Relaxed surfaces of MgTi2O4 (Cmcm)

Miller indices refer to the conventional cell with roughly a = 3.0 Å, b = 9.7 Å, c = 9.8 Å. A slab's termination, or an adsorbate's site, needn't be the most stable one. Unless it was free, the lattice is the bulk crystal's, which may come from another functional.

A (130) slab (10 Mg, 40 O and 20 Ti atoms), relaxed in PBEsol:
70
Lattice="6.4112 0 0 0 9.8974 0 0 0 24.8553" pbc="T T F"
O 3.7 7.423 7.291
Mg 1.64 7.423 7.598
O 6.4 6.073 7.83
O 6.4 8.773 7.83
O 2.546 5.034 8.064
Ti 4.384 5.754 8.08
Ti 4.384 9.092 8.08
O 2.546 9.812 8.064
Ti 0.745 0.56 8.47
O 5.064 1.051 8.532
O 5.064 3.898 8.532
Ti 0.745 4.389 8.47
O 1.419 2.474 8.698
Mg 3.547 2.474 8.877
O 1.847 7.423 9.559
Mg 6.23 7.423 9.636
Ti 2.542 5.62 10.027
O 4.52 6.157 9.977
O 4.52 8.689 9.977
Ti 2.542 9.226 10.027
O 0.646 0.026 10.309
O 0.646 4.922 10.309
Ti 5.16 0.68 10.561
O 3.174 1.186 10.634
O 3.174 3.763 10.634
Ti 5.16 4.269 10.561
Mg 1.497 2.474 10.945
O 5.865 2.474 11.054
Mg 4.258 7.423 11.745
O 6.335 7.423 11.665
O 2.58 6.108 12.076
O 2.58 8.738 12.076
Ti 0.6 5.633 12.217
Ti 0.6 9.213 12.217
O 5.136 0 12.428
O 5.136 4.949 12.428
Ti 3.26 0.685 12.638
Ti 3.26 4.264 12.638
O 1.28 1.16 12.779
O 1.28 3.789 12.779
Mg 6.014 2.474 13.111
O 3.937 2.474 13.19
O 4.407 7.423 13.802
Mg 2.363 7.423 13.911
O 0.686 6.134 14.222
O 0.686 8.712 14.222
Ti 5.112 5.629 14.294
Ti 5.112 9.218 14.294
O 3.215 4.975 14.547
O 3.215 9.871 14.547
Ti 1.318 0.672 14.828
Ti 1.318 4.277 14.828
O 5.751 1.208 14.878
O 5.751 3.741 14.878
Mg 4.041 2.474 15.219
O 2.013 2.474 15.296
Mg 0.314 7.423 15.978
O 2.441 7.423 16.157
O 5.207 5.999 16.323
O 5.207 8.847 16.323
Ti 3.115 5.508 16.386
Ti 3.115 9.338 16.386
O 1.314 0.085 16.791
Ti 5.888 0.806 16.775
Ti 5.888 4.143 16.775
O 1.314 4.864 16.791
O 3.872 1.124 17.026
O 3.872 3.825 17.026
Mg 2.22 2.474 17.257
O 0.16 2.474 17.564

A (001) slab (8 Mg, 32 O and 16 Ti atoms), relaxed in PBEsol:
56
Lattice="2.8659 0 0 0 9.5128 0 0 0 34.4949" pbc="T T F"
O 1.433 0.37 7.449
Mg 0 8.619 7.763
O 1.433 7.28 8.36
O 0 2.602 8.777
Ti 1.433 1.302 9.006
Ti 0 6.15 9.335
O 0 0.034 9.803
O 1.433 4.825 9.818
Ti 1.433 8.161 10.434
Ti 0 3.581 10.484
O 1.433 2.18 10.959
O 0 6.869 11.166
Mg 0 1.093 12.149
O 0 4.348 12.294
O 1.433 9.128 12.294
Mg 1.433 5.84 12.395
O 1.433 2.085 13.573
O 0 6.9 13.685
Ti 1.433 8.335 14.043
Ti 0 3.454 14.09
O 1.433 4.736 14.723
O 0 9.479 14.817
Ti 1.433 1.249 15.439
Ti 0 5.906 15.482
O 1.433 7.328 15.907
O 0 2.618 15.968
O 0 5.093 17.242
Mg 0 8.363 17.169
O 1.433 0.336 17.253
Mg 1.433 3.606 17.326
O 1.433 7.375 18.527
O 0 2.572 18.588
Ti 1.433 1.149 19.012
Ti 0 6.005 19.056
O 1.433 4.722 19.678
O 0 9.492 19.772
Ti 1.433 8.211 20.404
Ti 0 3.578 20.452
O 1.433 2.144 20.81
O 0 6.842 20.922
Mg 0 1.084 22.1
O 0 4.371 22.201
O 1.433 9.104 22.201
Mg 1.433 5.85 22.346
O 1.433 2.112 23.329
O 0 6.937 23.536
Ti 1.433 8.337 24.011
Ti 0 3.405 24.06
O 0 0.068 24.677
O 1.433 4.791 24.692
Ti 1.433 1.393 25.16
Ti 0 6.058 25.489
O 1.433 7.358 25.718
O 0 2.523 26.135
Mg 1.433 3.863 26.732
O 0 5.127 27.046

A (023) slab (16 Mg, 64 O and 32 Ti atoms), relaxed in PBEsol:
112
Lattice="5.7318 0 0 1.4329 17.3658 0 0 0 25.5435" pbc="T T F"
O 1.432 14.217 7.629
O 2.868 16.906 7.721
O 5.731 16.905 7.721
O 2.868 2.189 7.986
O 5.732 2.199 7.971
O 2.865 5.177 8.205
O 5.733 5.178 8.206
Mg 4.297 3.486 8.546
O 2.863 7.877 8.53
O 5.734 7.877 8.529
Ti 2.819 15.189 8.522
Ti 5.778 15.189 8.522
Mg 1.437 3.48 8.553
Ti 2.867 0.536 8.664
Ti 5.732 0.558 8.655
Ti 1.433 6.434 8.737
Ti 4.298 6.439 8.744
Mg 1.432 12.436 8.784
O 2.854 10.811 8.871
O 5.743 10.812 8.871
Ti 1.433 9.322 9.009
Ti 4.299 9.298 8.994
Mg 4.299 12.252 9.131
O 2.87 13.505 9.688
O 5.727 13.507 9.694
O 1.434 16.019 9.82
O 4.3 15.999 9.761
O 1.428 0.995 10.052
O 4.305 0.992 10.053
O 2.867 3.499 10.347
O 5.731 3.498 10.346
O 1.433 6.163 10.568
O 4.299 6.172 10.573
O 1.432 8.809 10.931
O 4.299 8.844 10.922
Ti 2.84 10.294 11.069
Ti 5.756 10.295 11.068
Ti 2.868 1.628 11.299
Ti 5.731 1.626 11.305
O 4.298 11.735 11.311
O 1.432 11.713 11.391
Mg 2.872 16.17 11.398
Mg 5.726 16.173 11.391
Ti 1.433 4.358 11.518
Ti 4.299 4.357 11.52
Mg 2.865 7.363 11.5
Mg 5.732 7.362 11.501
Ti 2.833 13.107 11.555
Ti 5.761 13.107 11.562
O 1.431 14.539 11.989
O 4.295 14.51 11.988
O 2.867 0.01 12.318
O 5.732 0.018 12.329
O 1.434 2.567 12.463
O 4.298 2.564 12.469
O 2.866 4.995 12.772
O 5.732 4.997 12.772
O 1.432 7.425 13.081
O 4.299 7.428 13.074
O 2.865 9.974 13.214
O 5.731 9.982 13.225
O 2.867 12.819 13.555
O 5.736 12.848 13.556
Mg 2.866 2.63 14.043
Mg 5.732 2.63 14.044
Ti 1.433 5.634 14.025
Ti 4.298 5.635 14.024
Ti 1.466 14.251 13.988
Ti 4.27 14.251 13.982
Mg 1.426 11.188 14.145
Ti 2.867 8.366 14.239
Ti 5.73 8.364 14.245
Mg 4.304 11.185 14.152
O 2.866 15.645 14.153
O 5.733 15.622 14.232
Ti 1.458 17.063 14.474
Ti 4.274 17.063 14.475
O 4.299 1.148 14.621
O 1.434 1.183 14.612
O 1.433 3.83 14.975
O 4.299 3.821 14.97
O 2.866 6.494 15.197
O 5.731 6.493 15.196
O 1.438 8.997 15.491
O 4.293 9.001 15.491
O 2.865 11.339 15.724
O 5.731 11.359 15.782
O 4.303 13.851 15.849
O 1.428 13.853 15.855
Mg 5.731 15.106 16.413
Ti 1.433 0.671 16.535
Ti 4.299 0.695 16.549
O 1.444 16.547 16.672
O 4.288 16.546 16.673
Ti 1.433 3.558 16.807
Ti 4.299 3.553 16.8
Mg 2.867 14.922 16.759
Ti 2.865 9.434 16.889
Ti 5.731 9.456 16.88
O 2.864 2.115 17.014
O 5.734 2.115 17.013
Mg 1.429 6.512 16.991
Mg 4.3 6.507 16.997
Ti 1.48 12.169 17.021
Ti 4.253 12.169 17.022
O 2.865 4.814 17.337
O 5.733 4.815 17.338
O 2.865 7.793 17.573
O 5.73 7.803 17.558
O 1.431 10.452 17.822
O 4.299 10.453 17.823
O 2.867 13.141 17.914

A (131) slab (10 Mg, 40 O and 20 Ti atoms), relaxed in PBEsol with the first 27 atoms held:
70
Lattice="6.4112 0 0 1.9216 10.1232 0 0 0 24.9467" pbc="T T F"
O 7.057 8.337 10.755
Ti 5.194 8.956 11.142
O 3.192 9.395 11.36
O 6.36 5.645 11.508
Mg 4.301 5.63 11.577
Ti 6.999 3.775 11.697
O 2.59 4.265 11.677
O 5.136 3.052 11.795
O 1.27 1.839 11.912
Ti 3.273 2.329 11.893
Mg 5.971 0.474 12.013
O 3.912 0.46 12.082
O 2.59 6.833 12.229
Ti 6.999 7.271 12.448
O 5.136 7.89 12.834
Ti 3.273 8.51 13.22
O 7.682 8.948 13.439
O 4.438 5.198 13.586
Mg 2.379 5.183 13.655
Ti 5.077 3.329 13.776
O 7.08 3.819 13.756
O 3.214 2.606 13.873
O 5.76 1.392 13.991
Ti 1.351 1.882 13.971
Mg 4.049 0.028 14.092
O 1.99 0.013 14.161
O 7.08 6.386 14.308
O 3.639 6.626 7.136
O 6.414 5.161 7.399
Mg 1.632 6.458 7.498
O 2.612 4.096 7.582
O 1.446 1.641 7.657
O 5.116 2.868 7.738
Ti 4.473 4.976 7.678
Mg 3.301 2.14 7.783
Ti 0.683 3.328 7.809
O 6.459 7.776 8.015
Ti 4.457 7.934 8.343
O 2.63 8.79 8.621
Ti 7.151 9.247 9.084
O 5.142 9.725 9.175
Mg 1.426 0.599 9.423
O 1.865 6.106 9.445
Ti 2.527 4.258 9.634
O 4.502 4.74 9.64
Mg 6.246 6.086 9.556
O 7.037 3.573 9.71
O 5.828 0.88 9.845
O 3.215 2.322 9.804
Ti 5.216 2.758 9.811
O 4.529 7.251 10.187
Ti 2.557 7.739 10.36
Ti 5.13 6.839 14.555
O 3.226 7.436 14.908
Ti 7.779 8.112 15.363
O 5.803 8.617 15.462
Mg 6.79 4.658 15.715
Ti 3.112 2.81 15.785
O 5.185 3.278 15.797
Ti 5.871 1.404 15.917
O 2.458 4.711 15.91
O 1.284 2.132 16.037
O 3.861 1.051 16.138
Mg 4.049 9.733 16.187
O 1.973 9.759 16.237
O 5.158 5.817 16.394
Ti 3.125 6.537 16.604
Ti 5.828 7.44 17.024
O 7.706 6.995 17.07
O 4.083 8.023 17.493
